Relaxed structures from a DFT study of the reaction O-H* + SiMe3(NMe2) → O-SiMe3* + HNMe2 (first ligand exchange) on hydroxylated wurtzite ZnO(10-10), with 3.0 terminal OH, 3.0 bridging OH and 3.0 H2O per nm²

They can include metastable forms and reference structures, such as a clean host or a free molecule. Learned potentials proposed many of the starting structures, and made any amorphous part.

A slab (C5H47NO80SiZn64), relaxed in r2SCAN+rVV10 with the first 88 atoms held:
198
Lattice="12.9027 0 0 0 10.3924 0 0 0 32.5" pbc="T T F"
H 1.854 4.167 6.003
H 8.318 4.17 6.008
H 1.847 9.373 6
H 8.319 9.37 6.008
H 6.069 4.037 6.57
H 12.515 4.037 6.569
H 6.075 9.238 6.571
H 12.517 9.236 6.568
O 1.286 4.003 6.761
O 5.088 4.026 6.765
O 7.744 4.007 6.762
O 11.533 4.026 6.764
O 1.282 9.206 6.76
O 5.092 9.226 6.764
O 7.747 9.205 6.763
O 11.533 9.224 6.76
H 4.942 3.122 7.176
H 11.389 3.121 7.174
H 4.946 8.321 7.171
H 11.388 8.32 7.169
H 1.544 2.453 7.562
H 7.999 2.456 7.565
H 1.546 7.647 7.561
H 8.002 7.651 7.565
O 4.84 1.925 8.349
O 11.291 1.925 8.347
Zn 1.596 5.087 8.326
Zn 8.048 5.091 8.327
O 4.841 7.121 8.347
O 11.292 7.121 8.347
Zn 1.595 10.286 8.326
Zn 8.048 10.287 8.33
Zn 4.858 0.016 8.388
Zn 11.307 0.016 8.384
O 1.598 1.899 8.387
O 8.049 1.902 8.389
Zn 4.857 5.212 8.388
Zn 11.308 5.212 8.388
O 1.599 7.095 8.386
O 8.051 7.097 8.39
Zn 3.285 2.573 9.286
Zn 6.37 2.577 9.334
Zn 9.738 2.574 9.289
Zn 12.822 2.575 9.333
O 3.223 4.545 9.29
O 9.675 4.546 9.292
Zn 3.287 7.769 9.285
Zn 6.372 7.772 9.333
Zn 9.739 7.77 9.288
Zn 12.823 7.772 9.332
O 3.223 9.742 9.289
O 9.676 9.742 9.292
O 0.008 4.541 9.365
O 6.46 4.542 9.366
O 0.007 9.737 9.365
O 6.46 9.737 9.367
O 3.217 1.942 11.145
O 9.669 1.943 11.146
O 3.217 7.139 11.144
O 9.669 7.139 11.147
O 0 1.941 11.18
O 6.451 1.942 11.181
Zn 0.002 5.164 11.217
Zn 3.221 5.161 11.169
Zn 6.453 5.164 11.218
Zn 9.673 5.161 11.171
O 0 7.138 11.18
O 6.451 7.138 11.181
Zn 0.001 10.359 11.217
Zn 3.221 10.357 11.169
Zn 6.452 10.36 11.218
Zn 9.673 10.357 11.171
Zn 1.617 2.58 12.08
Zn 4.825 2.575 12.082
Zn 8.068 2.58 12.08
Zn 11.278 2.576 12.082
O 1.624 4.546 12.136
O 4.824 4.545 12.131
O 8.075 4.546 12.136
O 11.277 4.545 12.132
Zn 1.617 7.776 12.079
Zn 4.826 7.771 12.081
Zn 8.068 7.777 12.08
Zn 11.279 7.772 12.082
O 1.623 9.742 12.136
O 4.824 9.74 12.131
O 8.075 9.743 12.136
O 11.276 9.74 12.132
O 1.596 1.963 13.953
O 4.842 1.959 13.956
O 8.049 1.962 13.953
O 11.295 1.959 13.957
Zn 1.608 5.189 13.991
Zn 4.84 5.182 13.983
Zn 8.061 5.191 13.988
Zn 11.295 5.185 13.983
O 1.595 7.158 13.952
O 4.843 7.154 13.953
O 8.051 7.16 13.953
O 11.297 7.158 13.959
Zn 1.606 10.387 13.989
Zn 4.839 10.38 13.983
Zn 8.059 10.386 13.989
Zn 11.295 10.379 13.985
Zn 3.216 2.582 14.876
Zn 6.448 2.579 14.913
Zn 9.669 2.585 14.872
Zn 12.9 2.583 14.916
O 0 4.56 14.932
O 3.222 4.554 14.902
O 6.455 4.556 14.923
O 9.674 4.557 14.903
Zn 0 7.776 14.923
Zn 3.217 7.78 14.87
Zn 6.447 7.777 14.911
Zn 9.67 7.781 14.874
O 0.003 9.754 14.933
O 3.22 9.753 14.903
O 6.452 9.754 14.928
O 9.673 9.754 14.903
O 3.209 1.95 16.722
O 9.662 1.963 16.723
Zn 3.301 5.195 16.749
Zn 9.754 5.194 16.746
O 3.216 7.16 16.714
O 9.662 7.159 16.724
Zn 9.752 10.39 16.747
O 6.445 1.96 16.791
O 12.895 1.963 16.793
Zn 6.382 5.188 16.779
Zn 12.839 5.192 16.795
O 6.446 7.161 16.788
O 12.898 7.167 16.804
Zn 3.297 10.377 16.751
Zn 6.377 10.38 16.787
Zn 12.836 10.382 16.792
Zn 1.622 2.52 17.75
Zn 4.812 2.629 17.692
Zn 11.266 2.639 17.693
O 1.621 4.515 17.681
O 4.837 4.535 17.725
O 8.071 4.516 17.688
O 11.282 4.548 17.74
Zn 8.069 7.707 17.75
Zn 4.815 7.824 17.703
Zn 11.264 7.835 17.703
O 1.619 9.703 17.706
O 4.83 9.735 17.743
O 8.069 9.714 17.691
O 11.28 9.744 17.738
Zn 8.07 2.509 17.752
Zn 1.628 7.691 17.778
H 1.693 5.095 18.5
H 8.114 5.066 18.512
H 1.668 10.263 18.525
H 8.119 10.267 18.514
H 4.722 0.54 18.917
H 11.178 0.557 18.924
H 4.765 5.742 18.917
H 11.161 5.746 18.916
O 1.915 1.449 19.327
O 4.578 1.446 19.325
O 8.377 1.435 19.326
O 11.026 1.463 19.326
O 1.99 6.55 19.274
O 4.582 6.639 19.322
O 8.362 6.631 19.327
O 10.996 6.649 19.323
H 3.569 6.615 19.439
H 3.597 1.464 19.516
H 10.041 1.473 19.513
H 10.006 6.656 19.495
H 12.881 9.079 19.935
H 1.313 1.613 20.058
H 7.795 1.597 20.073
H 7.782 6.799 20.074
H 1.57 6.723 20.151
H 3.09 8.94 20.51
C 12.713 9.321 20.988
H 12.648 0.017 21.064
H 11.73 8.926 21.253
H 2.815 0.002 21.462
C 2.834 9.303 21.51
H 0.017 5.184 21.727
H 12.012 6.688 21.679
N 1.191 6.913 21.91
H 2.378 5.186 22.003
Si 1.174 8.662 22.074
C 12.852 6.188 22.159
H 3.267 6.695 22.186
H 3.646 9.022 22.184
C 2.338 6.187 22.444
H 12.642 6.075 23.233
H 2.292 6.07 23.537
C 0.871 9.173 23.85
H 0.871 10.261 23.953
H 12.808 8.81 24.211
H 1.644 8.781 24.515

A slab (C5H47NO80SiZn64), relaxed in r2SCAN+rVV10 with the first 88 atoms held:
198
Lattice="12.9027 0 0 0 10.3924 0 0 0 32.5" pbc="T T F"
H 1.854 4.167 6.003
H 8.318 4.17 6.008
H 1.847 9.373 6
H 8.319 9.37 6.008
H 6.069 4.037 6.57
H 12.515 4.037 6.569
H 6.075 9.238 6.571
H 12.517 9.236 6.568
O 1.286 4.003 6.761
O 5.088 4.026 6.765
O 7.744 4.007 6.762
O 11.533 4.026 6.764
O 1.282 9.206 6.76
O 5.092 9.226 6.764
O 7.747 9.205 6.763
O 11.533 9.224 6.76
H 4.942 3.122 7.176
H 11.389 3.121 7.174
H 4.946 8.321 7.171
H 11.388 8.32 7.169
H 1.544 2.453 7.562
H 7.999 2.456 7.565
H 1.546 7.647 7.561
H 8.002 7.651 7.565
O 4.84 1.925 8.349
O 11.291 1.925 8.347
Zn 1.596 5.087 8.326
Zn 8.048 5.091 8.327
O 4.841 7.121 8.347
O 11.292 7.121 8.347
Zn 1.595 10.286 8.326
Zn 8.048 10.287 8.33
Zn 4.858 0.016 8.388
Zn 11.307 0.016 8.384
O 1.598 1.899 8.387
O 8.049 1.902 8.389
Zn 4.857 5.212 8.388
Zn 11.308 5.212 8.388
O 1.599 7.095 8.386
O 8.051 7.097 8.39
Zn 3.285 2.573 9.286
Zn 6.37 2.577 9.334
Zn 9.738 2.574 9.289
Zn 12.822 2.575 9.333
O 3.223 4.545 9.29
O 9.675 4.546 9.292
Zn 3.287 7.769 9.285
Zn 6.372 7.772 9.333
Zn 9.739 7.77 9.288
Zn 12.823 7.772 9.332
O 3.223 9.742 9.289
O 9.676 9.742 9.292
O 0.008 4.541 9.365
O 6.46 4.542 9.366
O 0.007 9.737 9.365
O 6.46 9.737 9.367
O 3.217 1.942 11.145
O 9.669 1.943 11.146
O 3.217 7.139 11.144
O 9.669 7.139 11.147
O 0 1.941 11.18
O 6.451 1.942 11.181
Zn 0.002 5.164 11.217
Zn 3.221 5.161 11.169
Zn 6.453 5.164 11.218
Zn 9.673 5.161 11.171
O 0 7.138 11.18
O 6.451 7.138 11.181
Zn 0.001 10.359 11.217
Zn 3.221 10.357 11.169
Zn 6.452 10.36 11.218
Zn 9.673 10.357 11.171
Zn 1.617 2.58 12.08
Zn 4.825 2.575 12.082
Zn 8.068 2.58 12.08
Zn 11.278 2.576 12.082
O 1.624 4.546 12.136
O 4.824 4.545 12.131
O 8.075 4.546 12.136
O 11.277 4.545 12.132
Zn 1.617 7.776 12.079
Zn 4.826 7.771 12.081
Zn 8.068 7.777 12.08
Zn 11.279 7.772 12.082
O 1.623 9.742 12.136
O 4.824 9.74 12.131
O 8.075 9.743 12.136
O 11.276 9.74 12.132
O 1.607 1.964 13.953
O 4.831 1.959 13.957
O 8.054 1.963 13.953
O 11.286 1.96 13.957
Zn 1.61 5.189 13.991
Zn 4.827 5.184 13.984
Zn 8.059 5.191 13.988
Zn 11.282 5.183 13.984
O 1.623 7.158 13.951
O 4.828 7.157 13.957
O 8.069 7.159 13.951
O 11.283 7.155 13.952
Zn 1.621 10.387 13.989
Zn 4.83 10.379 13.984
Zn 8.07 10.387 13.989
Zn 11.285 10.381 13.984
Zn 3.216 2.596 14.889
Zn 6.445 2.569 14.909
Zn 9.668 2.593 14.882
Zn 12.901 2.569 14.911
O 6.447 4.545 14.902
O 12.899 4.543 14.902
O 3.218 4.57 14.932
O 9.666 4.567 14.922
Zn 0.004 7.791 14.87
Zn 3.22 7.764 14.924
Zn 6.452 7.791 14.873
Zn 9.675 7.766 14.909
O 3.222 9.739 14.919
O 9.674 9.741 14.913
O 0.005 9.768 14.914
O 6.453 9.767 14.916
O 3.209 1.962 16.735
O 9.66 1.96 16.728
Zn 6.365 5.192 16.744
Zn 12.815 5.197 16.746
O 0.009 7.163 16.711
O 6.465 7.159 16.721
O 6.44 1.963 16.79
O 12.898 1.956 16.789
Zn 3.277 5.186 16.796
Zn 9.736 5.185 16.781
O 3.228 7.16 16.804
O 9.681 7.156 16.783
Zn 3.303 10.389 16.759
Zn 6.387 10.384 16.778
Zn 9.761 10.388 16.754
Zn 12.843 10.376 16.779
Zn 4.816 2.637 17.708
Zn 11.272 2.63 17.698
O 1.59 4.512 17.684
O 4.837 4.546 17.739
O 8.044 4.512 17.686
O 11.283 4.536 17.728
Zn 8.061 7.706 17.746
Zn 4.86 7.828 17.701
Zn 11.308 7.827 17.696
O 1.625 9.706 17.699
O 4.842 9.738 17.737
O 8.075 9.712 17.688
O 11.294 9.738 17.736
Zn 1.613 2.516 17.765
Zn 8.066 2.505 17.756
Zn 1.6 7.7 17.776
H 1.511 5.111 18.49
H 8.008 5.067 18.509
H 1.663 10.264 18.521
H 8.119 10.265 18.513
H 4.734 0.531 18.902
H 11.19 0.54 18.91
H 4.977 5.744 18.916
H 11.346 5.748 18.915
O 1.921 1.426 19.329
O 4.585 1.432 19.322
O 8.378 1.428 19.326
O 11.043 1.443 19.325
O 1.212 6.558 19.261
O 5.14 6.647 19.323
O 7.779 6.624 19.32
O 11.524 6.646 19.319
H 12.537 6.629 19.435
H 3.602 1.448 19.508
H 10.061 1.457 19.517
H 6.128 6.656 19.496
H 1.337 1.608 20.07
H 7.796 1.588 20.074
H 3.379 4.374 20.083
H 1.639 6.636 20.148
H 8.373 6.786 20.057
H 0.337 4.241 20.575
C 3.549 4.199 21.15
H 3.64 3.119 21.295
H 4.513 4.645 21.405
C 0.545 4.05 21.632
H 3.072 8.379 21.635
H 4.07 6.93 21.679
H 0.618 2.968 21.775
N 2.007 6.588 21.908
H 0.711 8.241 21.938
C 3.197 7.405 22.123
H 12.579 4.381 22.205
Si 2.142 4.855 22.178
H 12.821 6.684 22.165
C 0.812 7.258 22.412
H 3.391 7.592 23.191
H 0.841 7.415 23.5
C 2.443 4.486 23.989
H 2.505 3.409 24.167
H 3.379 4.929 24.336
H 1.638 4.875 24.617

A slab (C5H47NO80SiZn64), relaxed in r2SCAN+rVV10 with the first 88 atoms held:
198
Lattice="12.9027 0 0 0 10.3924 0 0 0 32.5" pbc="T T F"
H 1.854 4.167 6.003
H 8.318 4.17 6.008
H 1.847 9.373 6
H 8.319 9.37 6.008
H 6.069 4.037 6.57
H 12.515 4.037 6.569
H 6.075 9.238 6.571
H 12.517 9.236 6.568
O 1.286 4.003 6.761
O 5.088 4.026 6.765
O 7.744 4.007 6.762
O 11.533 4.026 6.764
O 1.282 9.206 6.76
O 5.092 9.226 6.764
O 7.747 9.205 6.763
O 11.533 9.224 6.76
H 4.942 3.122 7.176
H 11.389 3.121 7.174
H 4.946 8.321 7.171
H 11.388 8.32 7.169
H 1.544 2.453 7.562
H 7.999 2.456 7.565
H 1.546 7.647 7.561
H 8.002 7.651 7.565
O 4.84 1.925 8.349
O 11.291 1.925 8.347
Zn 1.596 5.087 8.326
Zn 8.048 5.091 8.327
O 4.841 7.121 8.347
O 11.292 7.121 8.347
Zn 1.595 10.286 8.326
Zn 8.048 10.287 8.33
Zn 4.858 0.016 8.388
Zn 11.307 0.016 8.384
O 1.598 1.899 8.387
O 8.049 1.902 8.389
Zn 4.857 5.212 8.388
Zn 11.308 5.212 8.388
O 1.599 7.095 8.386
O 8.051 7.097 8.39
Zn 3.285 2.573 9.286
Zn 6.37 2.577 9.334
Zn 9.738 2.574 9.289
Zn 12.822 2.575 9.333
O 3.223 4.545 9.29
O 9.675 4.546 9.292
Zn 3.287 7.769 9.285
Zn 6.372 7.772 9.333
Zn 9.739 7.77 9.288
Zn 12.823 7.772 9.332
O 3.223 9.742 9.289
O 9.676 9.742 9.292
O 0.008 4.541 9.365
O 6.46 4.542 9.366
O 0.007 9.737 9.365
O 6.46 9.737 9.367
O 3.217 1.942 11.145
O 9.669 1.943 11.146
O 3.217 7.139 11.144
O 9.669 7.139 11.147
O 0 1.941 11.18
O 6.451 1.942 11.181
Zn 0.002 5.164 11.217
Zn 3.221 5.161 11.169
Zn 6.453 5.164 11.218
Zn 9.673 5.161 11.171
O 0 7.138 11.18
O 6.451 7.138 11.181
Zn 0.001 10.359 11.217
Zn 3.221 10.357 11.169
Zn 6.452 10.36 11.218
Zn 9.673 10.357 11.171
Zn 1.617 2.58 12.08
Zn 4.825 2.575 12.082
Zn 8.068 2.58 12.08
Zn 11.278 2.576 12.082
O 1.624 4.546 12.136
O 4.824 4.545 12.131
O 8.075 4.546 12.136
O 11.277 4.545 12.132
Zn 1.617 7.776 12.079
Zn 4.826 7.771 12.081
Zn 8.068 7.777 12.08
Zn 11.279 7.772 12.082
O 1.623 9.742 12.136
O 4.824 9.74 12.131
O 8.075 9.743 12.136
O 11.276 9.74 12.132
O 1.597 1.963 13.954
O 4.841 1.96 13.957
O 8.05 1.964 13.954
O 11.296 1.96 13.957
Zn 1.607 5.188 13.991
Zn 4.841 5.184 13.982
Zn 8.06 5.192 13.987
Zn 11.294 5.186 13.983
O 1.595 7.157 13.952
O 4.84 7.156 13.955
O 8.05 7.16 13.951
O 11.296 7.158 13.958
Zn 1.605 10.386 13.989
Zn 4.838 10.38 13.983
Zn 8.06 10.388 13.988
Zn 11.295 10.379 13.984
Zn 3.216 2.581 14.881
Zn 6.447 2.581 14.915
Zn 9.67 2.584 14.874
Zn 12.901 2.581 14.918
O -0.001 4.559 14.931
O 3.224 4.553 14.899
O 6.454 4.558 14.923
O 9.674 4.557 14.9
Zn 0.001 7.774 14.924
Zn 3.213 7.779 14.876
Zn 6.447 7.779 14.908
Zn 9.669 7.783 14.872
O 0.002 9.753 14.932
O 3.22 9.752 14.901
O 6.453 9.757 14.926
O 9.673 9.756 14.904
Zn 9.754 0.002 16.748
O 3.21 1.951 16.729
O 9.665 1.966 16.726
Zn 3.304 5.196 16.743
Zn 9.749 5.195 16.742
O 3.206 7.161 16.722
O 9.658 7.16 16.72
Zn 3.293 10.378 16.749
O 6.446 1.968 16.795
O 12.897 1.963 16.796
Zn 6.382 5.189 16.779
Zn 12.84 5.185 16.793
O 6.444 7.162 16.782
O 12.894 7.161 16.804
Zn 6.381 10.388 16.783
Zn 12.839 10.382 16.791
Zn 4.811 2.632 17.703
Zn 11.27 2.64 17.699
O 1.625 4.503 17.67
O 4.836 4.54 17.73
O 8.07 4.519 17.688
O 11.278 4.55 17.738
Zn 8.066 7.71 17.747
Zn 4.814 7.832 17.691
Zn 11.261 7.84 17.695
O 1.617 9.694 17.697
O 4.833 9.742 17.733
O 8.07 9.717 17.689
O 11.283 9.748 17.741
Zn 1.623 2.509 17.765
Zn 8.072 2.512 17.758
Zn 1.614 7.69 17.792
H 1.717 5.107 18.472
H 8.112 5.074 18.511
H 1.67 10.262 18.514
H 8.122 10.269 18.514
H 4.727 0.531 18.898
H 11.187 0.554 18.915
H 11.139 5.748 18.879
H 4.78 5.752 18.904
O 1.906 1.398 19.321
O 4.588 1.433 19.322
O 8.387 1.436 19.328
O 11.044 1.457 19.33
O 1.999 6.538 19.274
O 4.609 6.65 19.315
O 8.351 6.63 19.321
O 10.99 6.646 19.308
H 3.613 1.447 19.528
H 10.061 1.47 19.522
H 3.609 6.628 19.463
H 10.004 6.66 19.493
H 1.288 1.518 20.047
H 7.805 1.593 20.076
H 1.464 6.42 20.087
H 7.767 6.798 20.065
H 3.342 4.354 20.276
H 0.882 3.727 20.446
H 12.252 4.603 20.409
C 0.172 4.288 21.057
C 3.388 4.06 21.328
H 3.059 3.021 21.4
H 4.439 4.088 21.626
N 0.826 5.455 21.642
H 11.985 6.623 21.675
H 3.234 7.414 21.72
H 12.655 3.606 21.814
Si 2.379 5.188 22.422
C 12.767 6.288 22.361
C 3.199 6.848 22.653
H 0.361 7.17 22.768
H 4.229 6.709 22.991
H 12.285 5.75 23.192
H 2.692 7.457 23.404
H 1.645 3.414 24.011
C 2.156 4.376 24.097
H 3.123 4.192 24.573
H 1.573 5.004 24.775

A slab (C5H47NO80SiZn64), relaxed in r2SCAN+rVV10 with the first 88 atoms held:
198
Lattice="12.9027 0 0 0 10.3924 0 0 0 32.5" pbc="T T F"
H 1.854 4.167 6.003
H 8.318 4.17 6.008
H 1.847 9.373 6
H 8.319 9.37 6.009
H 6.069 4.037 6.57
H 12.515 4.037 6.569
H 6.075 9.238 6.571
H 12.516 9.236 6.568
O 1.286 4.004 6.761
O 5.088 4.026 6.765
O 7.744 4.007 6.762
O 11.533 4.026 6.764
O 1.282 9.206 6.76
O 5.092 9.226 6.764
O 7.748 9.205 6.763
O 11.533 9.224 6.76
H 4.942 3.122 7.176
H 11.389 3.121 7.174
H 4.946 8.321 7.171
H 11.388 8.32 7.169
H 1.544 2.453 7.562
H 7.999 2.456 7.565
H 1.546 7.647 7.561
H 8.002 7.651 7.565
O 4.84 1.925 8.349
O 11.291 1.925 8.347
Zn 1.596 5.087 8.326
Zn 8.048 5.091 8.327
O 4.842 7.121 8.347
O 11.292 7.121 8.347
Zn 1.596 10.286 8.326
Zn 8.048 10.287 8.33
Zn 4.858 0.016 8.388
Zn 11.308 0.016 8.384
O 1.598 1.9 8.387
O 8.049 1.902 8.39
Zn 4.858 5.212 8.388
Zn 11.308 5.212 8.388
O 1.599 7.095 8.386
O 8.051 7.097 8.39
Zn 3.285 2.573 9.286
Zn 6.37 2.577 9.334
Zn 9.738 2.574 9.288
Zn 12.822 2.575 9.333
O 3.223 4.545 9.29
O 9.675 4.546 9.292
Zn 3.287 7.769 9.285
Zn 6.372 7.772 9.333
Zn 9.739 7.77 9.288
Zn 12.823 7.772 9.332
O 3.223 9.742 9.289
O 9.676 9.742 9.292
O 0.008 4.541 9.365
O 6.46 4.542 9.366
O 0.007 9.737 9.365
O 6.46 9.737 9.367
O 3.217 1.942 11.145
O 9.669 1.943 11.146
O 3.217 7.139 11.144
O 9.669 7.139 11.147
O 0 1.941 11.18
O 6.451 1.942 11.182
Zn 0.002 5.164 11.217
Zn 3.221 5.161 11.169
Zn 6.453 5.164 11.218
Zn 9.673 5.161 11.171
O 0 7.138 11.18
O 6.451 7.138 11.181
Zn 0.001 10.359 11.217
Zn 3.221 10.357 11.169
Zn 6.452 10.36 11.218
Zn 9.673 10.357 11.171
Zn 1.617 2.58 12.08
Zn 4.825 2.576 12.082
Zn 8.068 2.58 12.08
Zn 11.278 2.576 12.082
O 1.624 4.546 12.136
O 4.824 4.545 12.131
O 8.075 4.546 12.136
O 11.277 4.545 12.132
Zn 1.617 7.776 12.079
Zn 4.826 7.771 12.081
Zn 8.068 7.777 12.08
Zn 11.279 7.772 12.082
O 1.624 9.742 12.136
O 4.824 9.74 12.131
O 8.075 9.743 12.136
O 11.276 9.74 12.132
O 1.595 7.158 13.95
O 1.596 1.963 13.952
O 4.841 1.96 13.956
O 8.05 1.962 13.952
O 11.295 1.959 13.957
Zn 1.607 5.189 13.991
Zn 4.837 5.181 13.985
Zn 8.059 5.19 13.988
Zn 11.295 5.183 13.985
O 4.842 7.153 13.952
O 8.049 7.159 13.951
O 11.296 7.156 13.957
Zn 1.607 10.387 13.989
Zn 4.84 10.38 13.983
Zn 8.059 10.385 13.99
Zn 11.294 10.379 13.985
Zn 3.215 2.583 14.877
Zn 6.449 2.579 14.914
Zn 9.67 2.581 14.876
Zn 12.9 2.581 14.918
O 0.002 4.559 14.934
O 3.219 4.555 14.906
O 6.453 4.556 14.922
O 9.673 4.554 14.9
Zn 0 7.775 14.92
Zn 3.216 7.781 14.869
Zn 6.446 7.776 14.91
Zn 9.669 7.779 14.872
O 0.002 9.754 14.932
O 3.221 9.754 14.902
O 6.452 9.754 14.927
O 9.674 9.751 14.903
O 3.207 1.954 16.723
O 9.665 1.957 16.725
Zn 9.749 5.188 16.743
O 3.212 7.16 16.711
O 9.659 7.154 16.721
Zn 9.753 10.384 16.749
O 6.448 1.959 16.79
O 12.898 1.962 16.795
Zn 3.295 5.198 16.753
Zn 6.379 5.187 16.78
Zn 12.837 5.191 16.796
O 6.443 7.16 16.786
O 12.899 7.164 16.799
Zn 3.301 10.381 16.75
Zn 6.379 10.379 16.787
Zn 12.835 10.38 16.792
Zn 4.814 2.63 17.689
Zn 11.268 2.63 17.701
O 1.617 4.523 17.703
O 4.832 4.535 17.723
O 8.068 4.511 17.686
O 11.279 4.539 17.733
Zn 8.066 7.703 17.748
Zn 4.812 7.824 17.701
Zn 11.264 7.823 17.698
O 1.621 9.71 17.697
O 4.832 9.736 17.74
O 8.07 9.71 17.691
O 11.282 9.734 17.74
Zn 1.622 2.518 17.756
Zn 8.072 2.504 17.756
Zn 1.627 7.695 17.776
H 1.668 5.081 18.529
H 8.11 5.065 18.51
H 1.666 10.263 18.519
H 8.12 10.263 18.515
H 4.725 0.546 18.922
H 11.185 0.537 18.911
H 4.74 5.738 18.911
H 11.152 5.723 18.896
O 8.383 1.427 19.326
O 11.042 1.44 19.327
O 1.912 1.454 19.339
O 4.583 1.456 19.321
O 1.964 6.611 19.316
O 4.567 6.638 19.314
O 8.353 6.62 19.319
O 10.99 6.626 19.31
H 3.557 6.635 19.449
H 3.604 1.474 19.521
H 10.06 1.454 19.519
H 10.003 6.637 19.49
H 7.806 1.591 20.076
H 1.327 1.653 20.075
H 7.772 6.785 20.067
H 1.529 6.945 20.135
H 3.421 8.913 20.294
H 12.292 8.628 20.359
H 0.814 9.661 20.559
C 0.136 8.981 21.078
C 3.401 9.289 21.32
H 3.025 10.314 21.291
H 12.119 6.562 21.563
N 0.873 7.847 21.63
H 4.436 9.332 21.669
H 3.337 5.981 21.843
H 12.504 9.556 21.849
C 12.868 6.904 22.281
Si 2.39 8.196 22.444
H 0.518 6.035 22.639
C 3.254 6.571 22.758
H 4.267 6.759 23.122
H 12.34 7.354 23.136
H 2.746 5.968 23.513
H 1.56 10.017 23.924
C 2.096 9.076 24.072
H 3.041 9.313 24.568
H 1.509 8.463 24.76
